Relaxed structures: amorphous SiO2/HfO2 with an oxide layer of 50% Li and 50% Ra

Each slab has the added oxide between SiO2 below and HfO2 above. Learned potentials melted, quenched and relaxed it. DFT then relaxed only its middle, for up to 12 steps.

A slab (Hf24Li4O102Ra4Si24), relaxed in r2SCAN:
158
Lattice="10.5 0 0 0 10.5 0 0 0 29" pbc="T T F"
O 10.209 9.089 5.509
O 7.659 10.104 5.5
O 9.969 1.146 5.597
O 5.818 1.536 5.614
O 5.078 9.391 5.574
O 4.571 6.675 5.691
O 2.568 8.235 5.71
O 1.618 2.688 5.86
Si 9.177 10.267 6.03
Si 6.171 0 6.076
O 4.926 4.071 6.061
O 2.42 5.132 6.101
O 7.561 3.459 6.249
Si 4.148 8.184 6.164
Si 1.2 8.951 6.224
O 1.77 10.483 6.236
Si 0.911 1.338 6.366
Si 6.017 2.934 6.454
Si 4.015 5.354 6.479
Si 1.333 4.062 6.695
O 10.188 4.301 6.701
Si 8.727 3.839 7.338
O 0.701 8.116 7.528
O 6.209 0.022 7.706
O 9.097 10.41 7.67
O 4.386 8.223 7.787
O 0.667 1.459 7.966
O 5.759 2.565 8.024
O 4.184 5.686 8.088
O 1.819 3.884 8.216
O 8.077 5.046 8.2
O 8.884 2.545 8.312
Si 9.695 1.157 8.556
Si 5.887 1.155 8.815
Si 4.749 7.035 8.847
Li 7.712 9.444 8.89
O 6.361 6.863 9.057
Si 0.97 7.788 9.063
O 1.144 6.194 9.256
Si 1.795 4.722 9.621
Si 7.368 5.62 9.579
O 2.144 8.721 9.561
O 7.222 0.968 9.742
O 4.658 0.964 9.783
O 10.072 8.224 9.896
O 9.899 0.744 10.058
O 4.273 7.491 10.294
O 3.147 4.853 10.421
O 0.829 3.712 10.511
O 8.686 5.851 10.527
Li 4.393 3.529 10.581
O 6.352 4.789 10.564
O 2.944 2.054 10.947
Si 3.038 8.385 10.888
O 7.883 9.352 10.921
Si 7.237 0.37 11.28
Si 9.338 8.617 11.292
Si 4.103 0.833 11.45
O 3.477 9.83 11.397
Si 1.675 2.819 11.594
Si 9.922 0.821 11.666
O 5.803 0.477 11.936
Li 3.374 5.919 11.954
O 2.321 7.561 12.013
O 8.396 1.159 12.122
O 10.196 9.767 12.08
O 0.588 1.736 12.212
Si 9.025 5.852 12.158
Si 6.21 4.759 12.271
O 9.085 7.47 12.383
O 5.556 3.303 12.46
O 2.051 3.781 12.822
O 7.76 5.062 12.799
O 10.42 5.335 12.83
O 5.225 5.898 12.885
O 3.734 1.17 13.038
Si 1.267 4.894 13.714
Ra 1.867 9.686 13.852
Hf 5.095 2.098 14.21
O 2.492 5.813 14.257
Hf 4.523 6.718 14.72
O 6.641 3.157 15.044
O 0.813 4.234 15.12
O 5.578 0.43 15.195
O 3.524 8.335 15.19
O 0.524 0.96 15.3
O 3.981 3.04 15.526
O 5.953 7.77 15.46
Ra 9.178 3.081 16.11
Hf 2.514 4.392 16.3
O 4.397 5.47 16.275
Hf 4.967 9.355 16.292
Li 6.823 0.839 16.561
Hf 5.799 3.886 16.714
O 3.295 0.082 17.001
Hf 1.398 0.931 16.955
O 7.229 5.205 17.365
O 1.761 2.925 17.487
O 6.665 9.767 17.475
O 6.782 2.327 17.622
O 1.89 5.756 17.571
O 1.157 9.598 17.823
O 10.2 1.523 18.087
O 4.604 3.528 18.338
O 4.438 8.577 18.34
O 9.649 6.938 18.788
Hf 2.788 9.714 18.934
O 9.838 4.361 19.037
Hf 8.112 5.633 19.056
Ra 9.431 9.581 19.077
Ra 4.387 6.031 19.207
Hf 0.847 6.058 19.231
Hf 0.694 2.728 19.344
Hf 6.023 9.484 19.309
O 4.583 0.508 19.386
Hf 5.764 2.232 19.355
O 1.815 0.893 19.772
O 7.049 7.645 19.76
O 2.013 7.723 19.797
O 7.138 0.659 19.883
O 6.995 4.157 19.897
O 1.871 4.32 19.897
O 0.521 2.473 21.484
O 5.772 2.475 21.488
O 0.527 5.976 21.487
O 5.775 5.974 21.487
O 0.524 9.478 21.487
O 5.775 9.477 21.489
O 3.05 2.475 21.686
O 8.301 2.474 21.684
O 3.054 5.973 21.685
O 8.303 5.975 21.682
O 3.053 9.475 21.685
O 8.302 9.475 21.691
Hf 1.939 0.724 21.97
Hf 7.19 0.725 21.974
Hf 1.94 4.225 21.971
Hf 7.189 4.224 21.971
Hf 1.941 7.724 21.971
Hf 7.191 7.724 21.973
Hf 4.525 2.474 23.075
Hf 9.776 2.473 23.072
Hf 4.527 5.973 23.074
Hf 9.776 5.973 23.072
Hf 4.527 9.475 23.074
Hf 9.779 9.473 23.075
O 0.575 0.725 23.444
O 5.823 0.726 23.446
O 0.572 4.224 23.442
O 5.822 4.223 23.444
O 0.574 7.726 23.443
O 5.824 7.723 23.445
O 3.381 0.725 23.497
O 8.633 0.726 23.499
O 3.38 4.225 23.5
O 8.631 4.224 23.495
O 3.383 7.725 23.496
O 8.633 7.722 23.499

A slab (Hf24Li4O102Ra4Si24), relaxed in r2SCAN:
158
Lattice="10.5 0 0 0 10.5 0 0 0 29" pbc="T T F"
O 7.376 3.233 5.037
O 6.539 0.26 5.445
Si 7.037 1.801 5.822
O 9.09 5.178 5.937
O 6.461 5.6 5.991
Si 7.638 4.477 6.077
O 8.537 1.467 6.349
O 10.352 9.984 6.406
O 4.227 7.091 6.45
O 6.605 8.215 6.509
O 0.634 2.072 6.63
O 5.668 2.308 6.561
O 10.481 7.232 6.665
Si 6.073 9.755 6.661
Si 5.798 6.813 6.82
O 4.453 9.65 6.798
Si 9.944 0.983 6.936
O 2.06 8.692 6.932
O 3.15 3.108 7.027
O 0.946 4.693 7.038
Si 10.15 5.696 7.062
Si 0.469 8.68 7.182
Si 3.575 8.362 7.268
Si 1.544 3.213 7.368
O 7.687 3.846 7.576
Si 4.573 2.698 7.687
O 6.627 10.364 8.077
O 5.784 6.479 8.427
O 9.738 0.863 8.537
O 4.537 1.378 8.643
O 5.279 3.87 8.602
O 9.519 5.755 8.555
O 0.088 8.867 8.764
O 3.736 7.984 8.857
O 1.504 2.949 8.955
Si 6.876 3.673 8.96
Si 5.978 0.838 9.209
O 7.022 2.112 9.24
Si 10.465 10.306 9.523
Si 4.751 6.981 9.574
O 1.444 0.444 9.819
O 7.481 4.717 9.948
Si 8.856 5.557 10.023
Si 1.696 1.998 10.311
O 3.924 5.774 10.279
O 6.324 0.356 10.72
O 5.419 7.877 10.741
O 9.592 10.061 10.844
O 8.183 6.804 10.912
O 9.743 4.67 11.044
O 3.127 1.929 11.096
Li 8.133 8.747 11.41
O 0.68 2.302 11.524
O 5.537 2.636 11.599
Li 2.866 10.019 11.643
O 8.052 2.658 11.749
Si 4.315 5.476 11.831
Si 6.769 1.574 11.865
O 5.92 5.352 11.885
Si 7.22 6.261 12.201
Si 4.075 2.596 12.287
Si 8.924 3.912 12.29
O 3.565 4.187 12.421
Si 5.052 8.076 12.359
O 1.275 9.52 12.368
Si 10.214 9.821 12.398
O 3.994 6.818 12.713
O 4.377 9.435 12.695
O 6.595 7.616 12.901
O 9.309 8.634 12.948
O 8.141 5.192 12.998
Si 0.312 2.046 13.134
O 9.877 0.723 13.173
O 6.841 0.812 13.222
O 9.962 3.417 13.418
O 4.169 1.976 13.737
Li 3.802 0.098 14.082
O 1.476 1.874 14.204
Ra 1.161 7.556 14.215
Li 5.979 1.724 14.576
Ra 7.676 9.474 15.049
O 2.853 9.731 15.448
Ra 2.98 3.998 15.67
O 0.198 9.41 15.754
O 5.521 8.027 15.884
Hf 1.238 0.671 15.975
O 6.962 1.466 16.064
O 10.063 1.668 16.314
O 2.666 6.86 16.362
O 8.993 7.452 16.713
Hf 3.885 8.522 16.654
O 2.8 1.753 16.767
Hf 8.34 1.79 17.294
Hf 10.123 8.729 17.525
Ra 6.842 6.269 17.668
O 8.556 10.083 17.844
O 8.092 3.745 17.914
O 1.221 4.662 17.941
O 1.143 0.075 18.032
O 4.12 4.963 18.013
O 4.451 10.002 18.029
Hf 2.335 6.315 18.302
Hf 3.478 1.181 18.519
O 0.896 7.623 18.569
O 3.882 7.608 18.672
O 4.903 2.389 18.928
O 7.661 1.557 19.293
O 6.561 8.383 19.34
O 10.091 2.347 19.624
O 2.197 2.382 19.652
Hf 0.833 3.959 19.735
Hf 4.41 4.069 19.723
Hf 7.736 10.043 19.717
Hf 4.707 9.01 19.836
Hf 0.831 0.726 19.853
Hf 8.078 3.456 19.854
O 6.278 4.679 20.174
O 2.806 10.402 20.227
O 9.576 4.849 20.295
O 2.584 5.133 20.255
O 9.678 10.203 20.346
O 5.92 0.044 20.423
O 0.895 3.768 21.974
O 4.389 3.769 21.973
O 7.892 3.773 21.968
O 0.89 9.02 21.971
O 4.398 9.021 21.969
O 7.888 9.021 21.971
O 0.891 1.044 22.171
O 4.395 1.044 22.164
O 7.892 1.049 22.155
O 0.895 6.294 22.166
O 4.392 6.296 22.162
O 7.892 6.297 22.164
Hf 2.643 5.179 22.458
Hf 6.141 5.181 22.453
Hf 9.642 5.183 22.454
Hf 2.642 10.432 22.454
Hf 6.144 10.429 22.453
Hf 9.64 10.432 22.455
Hf 0.892 2.517 23.558
Hf 4.394 2.514 23.555
Hf 7.892 2.516 23.55
Hf 0.892 7.766 23.554
Hf 4.394 7.765 23.553
Hf 7.891 7.766 23.555
O 2.642 3.807 23.932
O 6.141 3.806 23.924
O 9.64 3.809 23.925
O 2.642 9.059 23.923
O 6.141 9.058 23.929
O 9.637 9.059 23.926
O 2.644 1.366 23.981
O 6.147 1.365 23.978
O 9.637 1.368 23.981
O 2.644 6.618 23.982
O 6.141 6.615 23.981
O 9.642 6.617 23.98

A slab (Hf24Li4O102Ra4Si24), relaxed in r2SCAN:
158
Lattice="10.5 0 0 0 10.5 0 0 0 29" pbc="T T F"
O 6.931 1.698 5.313
O 6.355 4.455 5.543
O 7.755 9.486 5.537
O 8.863 3.273 5.662
O 6.727 7.056 5.812
O 9.401 7.14 5.9
Si 7.271 3.165 5.957
Si 6.895 0.259 6.115
O 5.298 10.439 6.117
O 0.881 2.665 6.15
O 4.234 6.1 6.227
Si 8.002 7.991 6.199
Si 5.842 5.8 6.358
O 1.516 6.285 6.366
O 3.029 1.208 6.735
Si 10.006 3.238 6.799
O 3.01 3.944 6.757
Si 10.464 6.344 6.906
Si 2.876 5.554 6.951
Si 2.219 2.569 7.069
O 10.113 4.796 7.245
Si 4.367 0.51 7.32
O 7.133 3.147 7.57
O 7.339 0.576 7.673
O 8.03 8.326 7.784
O 6.109 5.636 7.945
O 9.803 2.257 8.118
O 5.075 1.674 8.223
O 10.271 7.116 8.33
O 4.183 9.731 8.283
Si 6.678 1.872 8.44
O 1.797 2.549 8.649
O 2.779 5.827 8.551
Si 8.895 7.682 8.988
Si 0.373 2.745 9.346
O 5.55 7.753 9.341
Si 6.273 6.321 9.399
Li 0.935 7.974 9.582
Si 4.96 9.219 9.62
O 0.562 4.353 9.699
O 7.878 6.582 9.662
O 1.708 9.494 9.806
Si 1.959 5.193 9.858
O 6.945 2.159 10
O 9.519 8.702 10.06
O 6.143 10.214 10.081
O 5.581 5.429 10.587
O 0.282 1.913 10.695
O 3.093 4.346 10.654
O 1.557 6.504 10.735
O 8.429 0.365 10.998
Si 6.911 0.825 10.978
O 4.087 9.115 10.958
Si 2.52 9.521 11.127
Si 9.232 9.556 11.462
Si 4.29 4.991 11.562
O 2.496 0.562 11.747
Si 0.961 1.115 11.934
Li 6.516 3.427 11.979
O 3.683 6.363 12.221
O 0.046 10.285 12.174
Si 2.103 6.854 12.282
O 2.053 8.474 12.328
O 6.32 1.275 12.383
O 8.549 8.586 12.479
O 4.733 3.966 12.691
Li 3.762 2.159 12.886
O 7.53 4.561 12.92
O 1.242 2.079 13.192
Ra 6.314 7.361 13.249
O 1.206 6.12 13.358
O 9.431 2.924 13.876
Si 8.257 4.005 14.201
Hf 6.359 1.002 14.508
Si 0.396 2.628 14.497
O 4.602 1.981 14.56
Ra 10.256 8.524 14.568
O 5.83 9.649 14.8
O 8.348 0.541 14.86
O 7.138 3.095 15.138
O 8.95 5.153 15.139
O 1.089 3.824 15.223
Hf 4.971 3.957 15.165
O 2.308 7.723 15.228
O 7.753 7.873 15.313
O 6.108 5.641 15.392
Hf 1.735 5.845 15.391
O 0.271 1.27 15.461
O 3.469 5.054 15.609
Si 9.346 0.804 16.117
Ra 3.34 9.928 16.113
Hf 7.745 6.058 16.394
O 6.451 0.835 16.637
Hf 7.142 9.307 16.596
O 9.309 9.86 16.822
O 5.109 3.267 17.032
O 0.706 6.371 17.059
O 8.937 1.859 17.339
Hf 6.962 2.713 17.426
O 5.435 8.573 17.473
O 8.171 7.576 17.703
O 7.419 4.629 17.759
O 1.711 1.255 18.229
O 1.793 8.737 18.222
O 2.137 4.836 18.776
Hf 1.476 6.811 18.783
O 7.54 10.014 18.855
Ra 4.922 4.926 19.161
Hf 8.818 1.054 19.334
Hf 1.692 3.001 19.251
Hf 8.66 8.384 19.366
Hf 5.02 8.653 19.373
Hf 1.705 10.238 19.445
O 7.029 2.177 19.455
O 3.8 10.194 19.456
Li 4.862 1.266 19.647
O 10.114 10.016 19.64
O 3.546 7.356 19.734
O 10.381 7.336 19.842
O 10.355 2.373 19.9
O 3.449 2.538 19.93
O 6.794 7.705 19.949
O 1.651 0.867 21.511
O 5.154 0.868 21.511
O 8.649 0.862 21.508
O 1.646 6.116 21.509
O 5.152 6.119 21.506
O 8.655 6.111 21.507
O 1.652 3.393 21.7
O 5.151 3.394 21.697
O 8.651 3.388 21.703
O 1.652 8.643 21.7
O 5.151 8.645 21.698
O 8.653 8.639 21.7
Hf 3.401 2.277 21.992
Hf 6.9 2.275 21.993
Hf 10.402 2.274 21.992
Hf 3.4 7.528 21.989
Hf 6.9 7.526 21.988
Hf 10.401 7.522 21.993
Hf 1.651 4.86 23.091
Hf 5.151 4.861 23.088
Hf 8.651 4.859 23.091
Hf 1.652 10.11 23.093
Hf 5.152 10.111 23.091
Hf 8.651 10.108 23.091
O 3.402 0.902 23.463
O 6.902 0.901 23.467
O 10.399 0.899 23.463
O 3.402 3.711 23.517
O 6.898 3.712 23.518
O 10.403 3.709 23.518
O 3.4 6.152 23.459
O 6.901 6.153 23.459
O 10.399 6.15 23.468
O 3.402 8.96 23.519
O 6.9 8.96 23.514
O 10.402 8.959 23.519

A slab (Hf24Li4O102Ra4Si24), relaxed in r2SCAN:
158
Lattice="10.5 0 0 0 10.5 0 0 0 29" pbc="T T F"
O 0.493 5.216 5.189
O 2.573 7.153 5.377
O 10.473 7.84 5.631
O 10.097 2.412 5.792
Si 1.056 6.641 5.814
O 5.292 7.533 5.896
O 3.752 9.564 5.929
O 7.954 8.522 6.042
Si 0.107 3.94 6.181
Si 3.743 7.962 6.229
O 7.368 5.939 6.256
O 5.491 1.182 6.395
Si 6.806 7.455 6.512
O 10.063 10.273 6.519
Si 9.496 8.738 6.584
O 2.925 1.389 6.668
Si 4.159 0.345 6.821
O 8.011 1.134 6.929
Si 9.605 1.288 6.9
O 1.523 3.655 6.885
O 6.892 3.44 7.049
O 9.396 4.462 7.118
Si 6.64 1.864 7.326
Si 7.82 4.749 7.282
O 1.114 6.364 7.406
Si 2.595 2.684 7.558
O 3.295 7.754 7.793
O 3.906 3.559 7.877
O 6.683 7.696 8.124
O 9.544 8.254 8.145
O 5.128 5.672 8.345
O 10.08 1.79 8.394
O 4.412 10.347 8.357
Si 2.109 6.927 8.538
O 7.615 5.301 8.8
O 6.284 1.548 8.892
O 2.072 2.208 8.994
Si 4.027 4.717 8.998
Si 6.416 6.373 9.008
O 2.686 5.643 9.296
Si 5.567 0.225 9.481
O 1.255 7.925 9.52
Si 0.565 2.166 9.623
Si 10.112 7.839 9.571
O 6.811 9.73 9.859
O 9.823 6.308 9.96
O 0.026 3.587 10.186
O 4.22 4.099 10.459
O 6.333 6.675 10.563
O 9.332 8.862 10.606
O 4.742 0.529 10.844
O 0.619 1.061 10.82
Si 10.148 5.021 10.952
Si 7.914 9.621 11.078
Li 3.76 2.42 11.151
Li 2.626 5.057 11.261
O 4.702 8.42 11.652
O 8.808 4.826 11.825
O 2.627 9.902 11.824
Li 6.964 5.162 11.943
O 0.899 5.418 11.87
O 8.06 0.425 11.959
Si 5.991 7.474 11.974
Si 4.246 9.945 12.031
Si 1.597 0.627 12.111
O 7.28 8.522 12.169
O 2.402 1.922 12.563
Ra 9.463 2.513 13.022
O 5.985 6.359 13.064
Ra 9.828 7.331 13.139
O 0.528 -0.001 13.2
Li 6.781 10.317 13.335
O 4.904 10.436 13.39
Si 0.543 10.363 14.891
Ra 3.642 1.593 15.205
O 0.037 1.355 15.316
O 9.859 9.29 15.251
O 9.285 3.806 15.38
O 8.993 6.677 15.394
O 1.984 9.914 15.396
O 7.677 1.131 16.108
O 2.408 4.375 16.08
Ra 2.88 7.11 16.496
Hf 9.278 2.252 16.648
Hf 8.907 8.2 16.697
Hf 9.053 5.268 16.836
O 7.127 9.252 17.055
Si 6.92 0.341 17.306
Si 1.814 3.651 17.344
O 7.594 6.703 17.446
O 5.359 0.748 17.547
O 2.17 2.054 17.454
O 7.846 3.675 17.456
O 10.458 7.081 17.499
O 0.136 3.802 17.558
O 10.266 1.062 18.134
O 4.957 7.758 18.335
O 5.325 4.47 18.528
O 7.556 0.753 18.777
O 2.15 4.374 18.784
O 2.115 8.057 18.794
O 8.866 8.621 18.923
O 9.013 5.31 19.02
Hf 6.876 7.781 18.98
Hf 1.969 1.013 19.201
Hf 7.208 4.22 19.282
Hf 0.237 7.88 19.431
Hf 5.196 0.882 19.619
O 3.473 10.195 19.573
O 3.566 2.204 19.741
Hf 0.053 4.295 19.69
Hf 9.308 0.966 19.818
Hf 3.961 4.309 19.84
O 8.879 2.891 19.904
Hf 3.819 8.078 19.87
O 0.664 9.915 20.099
O 0.873 2.39 20.217
O 6.158 2.647 20.229
O 6.68 6.154 20.159
O 6.034 9.484 20.155
O 0.73 6.121 20.262
O 3.555 6.171 20.273
O 4.886 0.878 21.82
O 10.137 0.876 21.816
O 4.886 4.382 21.823
O 10.138 4.377 21.812
O 4.885 7.878 21.823
O 10.135 7.876 21.813
O 2.166 0.875 22.02
O 7.416 0.875 22.007
O 2.167 4.374 22.017
O 7.416 4.375 22.008
O 2.166 7.877 22.018
O 7.413 7.873 22.015
Hf 1.053 2.624 22.302
Hf 6.301 2.624 22.298
Hf 1.054 6.125 22.298
Hf 6.299 6.122 22.306
Hf 1.052 9.624 22.301
Hf 6.301 9.625 22.3
Hf 3.64 0.875 23.408
Hf 8.887 0.873 23.399
Hf 3.639 4.375 23.409
Hf 8.889 4.372 23.398
Hf 3.639 7.875 23.41
Hf 8.89 7.871 23.399
O 2.494 2.625 23.834
O 4.936 2.628 23.775
O 7.743 2.622 23.822
O 10.184 2.627 23.773
O 2.493 6.125 23.829
O 4.936 6.126 23.785
O 7.744 6.121 23.827
O 10.185 6.122 23.77
O 2.495 9.626 23.833
O 4.938 9.627 23.779
O 7.744 9.626 23.822
O 10.185 9.621 23.773

A slab (Hf24Li4O102Ra4Si24), relaxed in r2SCAN:
158
Lattice="10.5 0 0 0 10.5 0 0 0 29" pbc="T T F"
O 1.396 0.926 5.38
O 4.021 1.155 5.422
O 2.792 8.955 5.427
O 6.609 2.054 5.576
O 0.823 3.657 5.686
Si 2.76 0.124 5.841
O 9.337 1.757 5.828
O 4.261 6.503 5.878
O 4.731 3.863 5.951
Si 0.438 2.083 6.071
Si 5.057 2.26 6.109
O 1.676 6.366 6.275
Si 2.963 7.455 6.258
O 9.622 5.495 6.487
Si 7.914 2.068 6.581
Si 0.707 5.04 6.624
Si 5.08 5.308 6.676
O 6.716 5.609 6.688
O 8.079 3.522 7.285
Si 8.201 5.135 7.257
O 2.84 0.066 7.46
O 0.707 1.94 7.653
O 5.08 1.998 7.721
O 3.342 8.028 7.735
O 7.493 1.018 7.772
O 5.368 9.921 8.035
O 1.086 4.467 8.137
O 4.499 5.243 8.205
Si 3.788 9.513 8.228
Si 6.01 0.874 8.45
O 8.447 5.785 8.714
Si 0.792 3.009 8.855
O 8.676 8.233 9.588
O 9.94 2.826 9.74
Si 4.952 5.165 9.8
Si 9.139 6.696 9.816
O 3.422 9.769 9.786
O 1.973 2.744 9.925
O 0.247 6.725 9.853
O 5.833 1.368 9.968
O 9.665 0.192 10.277
O 4.623 6.661 10.319
O 6.427 4.853 10.512
O 4.058 4.07 10.551
Si 8.707 9.434 10.664
O 7.204 9.975 10.834
Si 9.596 1.73 10.914
O 2.275 7.819 11.03
Si 2.574 3.76 11.085
O 1.758 5.151 11.224
O 8.692 6.007 11.208
Si 1.192 6.653 11.168
Si 6.728 0.984 11.251
O 8.038 1.954 11.334
Si 3.109 9.187 11.252
Li 1.785 1.298 11.536
Si 7.269 5.534 11.771
Si 4.914 7.139 11.835
O 4.563 8.716 11.901
O 9.067 8.812 12.102
O 0.014 1.808 12.206
O 6.462 6.888 12.189
O 2.421 10.2 12.262
O 2.55 2.915 12.422
O 0.362 6.948 12.54
O 6.045 0.974 12.665
O 4.021 6.319 12.897
O 7.555 4.684 13.126
Si 10.022 8.188 13.247
Li 5.628 9.72 13.188
Li 1.199 2.326 13.583
O 0.219 9.49 13.871
Ra 4.497 2.545 14.111
Ra 8.513 0.834 14.305
Li 10.343 5.822 14.302
O 2.194 7.649 14.281
Si 3.482 6.729 14.396
O 9.271 7.379 14.419
Hf 2.167 9.703 14.447
O 4.167 10.025 14.452
O 6.999 9.112 14.72
Si 7.768 4.59 14.787
O 2.065 1.294 15.085
O 7.088 3.174 15.164
O 3.553 5.352 15.248
O 9.305 4.62 15.335
O 4.578 7.564 15.277
O 6.983 5.816 15.526
O 6.243 0.872 15.797
Hf 5.405 9.523 15.916
Hf 8.166 8.005 16.046
Hf 5.139 5.949 16.474
O 1.983 9.497 16.466
O 8.981 9.668 16.77
Hf 2.367 0.834 17.012
Hf 6.417 2.375 17.046
O 4.978 3.862 16.996
O 6.327 7.931 16.995
O 4.333 0.197 17.382
O 9.168 6.838 17.462
Hf 9.427 4.904 17.605
O 7.773 3.811 17.719
O 0.705 4.084 17.752
O 0.657 1.226 17.891
O 7.71 1.349 18.228
O 4.464 6.046 18.297
Hf 9.415 0.358 18.404
O 2.961 2.223 18.643
O 5.624 2.357 19.058
Hf 4.407 4.125 19.051
Ra 1.3 7.845 19.152
Hf 1.101 2.961 19.301
Hf 4.444 0.579 19.416
Ra 6.726 7.46 19.52
O 9.68 2.161 19.643
Hf 7.845 3.014 19.647
O 9.286 4.672 19.665
O 9.655 9.598 19.803
O 2.779 10.033 19.793
O 2.543 4.44 19.859
O 6.219 4.611 19.9
O 5.965 9.987 19.873
O 0.869 0.964 21.491
O 4.379 0.964 21.493
O 7.869 0.965 21.493
O 0.874 6.215 21.49
O 4.377 6.213 21.492
O 7.871 6.215 21.492
O 0.874 3.684 21.68
O 4.376 3.683 21.682
O 7.878 3.684 21.683
O 0.869 8.935 21.694
O 4.373 8.935 21.691
O 7.867 8.934 21.692
Hf 2.625 4.798 21.968
Hf 6.126 4.801 21.968
Hf 9.625 4.799 21.97
Hf 2.621 10.046 21.975
Hf 9.618 10.047 21.977
Hf 6.121 10.051 21.98
Hf 0.872 2.212 23.074
Hf 4.373 2.212 23.075
Hf 7.873 2.213 23.077
Hf 0.87 7.458 23.08
Hf 4.372 7.459 23.08
Hf 7.868 7.459 23.081
O 2.622 0.912 23.447
O 9.619 0.913 23.45
O 2.621 6.159 23.446
O 9.622 6.161 23.448
O 6.122 0.916 23.456
O 2.622 3.354 23.493
O 6.124 3.359 23.495
O 9.626 3.357 23.499
O 6.122 6.161 23.45
O 2.621 8.602 23.503
O 6.119 8.606 23.509
O 9.617 8.603 23.504

A slab (Hf24Li4O102Ra4Si24), relaxed in r2SCAN:
158
Lattice="10.5 0 0 0 10.5 0 0 0 29" pbc="T T F"
O 1.267 0.123 5.361
O 2.345 2.781 5.533
O 0.49 7.967 5.466
O 6.557 0.323 5.556
O 9.202 10.196 5.602
O 3.813 0.568 5.673
O 9.549 5.747 5.854
Si 0.176 9.542 5.933
Si 2.338 1.19 5.991
O 1.743 5.409 6.019
O 5.148 8.707 5.962
O 7.135 4.186 6.179
O 4.388 4.452 6.246
Si 5.132 10.328 6.218
Si 0.481 6.482 6.252
O 7.004 6.656 6.275
Si 2.765 4.144 6.388
Si 7.849 10.387 6.487
Si 8.097 5.47 6.555
Si 6.256 7.944 6.894
Si 5.749 4.013 7.07
O 7.51 8.94 7.157
O 0.181 9.492 7.548
O 1.971 1.234 7.574
O 5.652 2.505 7.624
O 7.8 0.941 7.748
O 5.297 0.058 7.844
O 0.517 6.892 7.826
O 2.685 3.723 7.959
O 8.501 5.274 8.13
O 5.387 7.601 8.224
Si 6.307 1.23 8.396
O 5.978 4.854 8.46
Si 0.326 8.301 8.616
Si 2.272 2.344 8.704
O 1.92 8.492 9.237
Si 7.368 5.014 9.319
Li 8.939 2.434 9.356
O 3.478 2.057 9.74
O 0.989 2.674 9.673
O 9.723 8.336 9.721
Si 5.593 7.317 9.78
Li 9.021 9.95 9.946
O 6.485 0.902 9.981
O 7.842 3.735 10.106
O 6.879 6.376 10.143
O 4.05 6.78 10.068
Li 2.792 4.992 10.28
O 9.614 1.053 10.384
Si 2.686 7.702 10.394
O 5.947 8.755 10.448
Si 0.389 1.751 10.99
O 1.673 6.574 10.971
Si 5.832 10.267 10.995
O 4.316 0.175 11.203
Si 3.245 1.338 11.201
O 1.725 0.808 11.297
O 3.233 8.531 11.661
Li 7.625 3.336 11.934
O 2.475 4.641 12.167
O 0.057 2.578 12.332
O 3.605 2.325 12.417
O 6.553 10.235 12.437
Si 1.647 6.037 12.548
O 6.74 4.764 12.581
O 5.068 6.805 12.839
Ra 8.533 6.917 13.036
Si 3.859 7.879 13.018
O 0.232 5.834 13.109
Si 3.043 3.586 13.277
Si 5.637 5.369 13.509
O 2.591 6.993 13.544
O 4.422 9.207 13.806
O 4.358 4.381 13.86
Si 5.966 9.857 13.936
O 8.33 1.844 14.245
Hf 10.195 2.725 14.338
O 2.01 3.193 14.42
O 6.888 8.724 14.58
O 5.877 0.746 14.77
O 9.266 4.346 14.833
O 6.285 5.821 14.938
Si 7.174 1.668 15.388
O 0.23 1.425 15.773
Ra 2.769 0.329 15.927
O 6.546 3.099 15.864
O 8.556 6.778 15.983
Hf 6.582 7.519 16.222
Hf 7.963 4.726 16.299
O 10.063 9.236 16.331
O 7.722 0.745 16.621
Ra 4.013 4.41 16.573
O 4.74 8.076 16.569
Hf 9.627 0.524 17.198
O 8.77 3.09 17.196
O 6.398 5.668 17.515
Hf 9.521 7.817 17.607
O 7.562 8.477 17.724
O 3.052 2.217 17.827
O 2.437 9.297 17.98
O 3.191 6.239 18.108
O 8.861 5.529 18.187
Hf 4.076 8.137 18.454
O 0.008 1.796 18.727
O 9.979 9.63 18.777
Hf 9.422 3.606 18.9
O 0.541 7.256 18.857
O 5.201 9.874 18.876
O 0.757 4.283 18.955
Ra 5.679 2.015 19.282
Hf 1.883 2.381 19.371
Hf 7.135 5.98 19.45
Hf 1.907 5.859 19.521
O 5.639 7.357 19.537
Hf 6.919 9.227 19.585
Hf 1.29 9.252 19.574
O 7.728 0.47 19.996
O 7.792 4.054 20.033
O 2.37 0.526 20.071
O 2.956 4.039 20.082
O 8.206 7.543 20.057
O 2.73 7.739 20.126
O 1.47 2.304 21.704
O 6.716 2.31 21.709
O 1.461 5.808 21.708
O 6.713 5.804 21.695
O 1.463 9.299 21.71
O 6.716 9.3 21.703
O 3.994 2.302 21.903
O 9.242 2.306 21.898
O 3.987 5.804 21.896
O 9.24 5.806 21.907
O 3.991 9.302 21.898
O 9.241 9.307 21.91
Hf 2.878 0.552 22.189
Hf 8.129 0.556 22.193
Hf 2.877 4.053 22.187
Hf 8.126 4.057 22.188
Hf 2.873 7.553 22.192
Hf 8.128 7.555 22.188
Hf 0.213 2.306 23.287
Hf 5.462 2.304 23.292
Hf 0.211 5.805 23.295
Hf 5.464 5.803 23.279
Hf 0.214 9.305 23.297
Hf 5.462 9.301 23.285
O 1.507 0.555 23.66
O 4.316 0.551 23.716
O 6.755 0.553 23.661
O 9.567 0.562 23.721
O 1.506 4.057 23.66
O 4.315 4.055 23.713
O 6.756 4.06 23.66
O 9.564 4.054 23.717
O 6.755 7.55 23.656
O 1.505 7.556 23.669
O 4.315 7.553 23.712
O 9.563 7.556 23.722
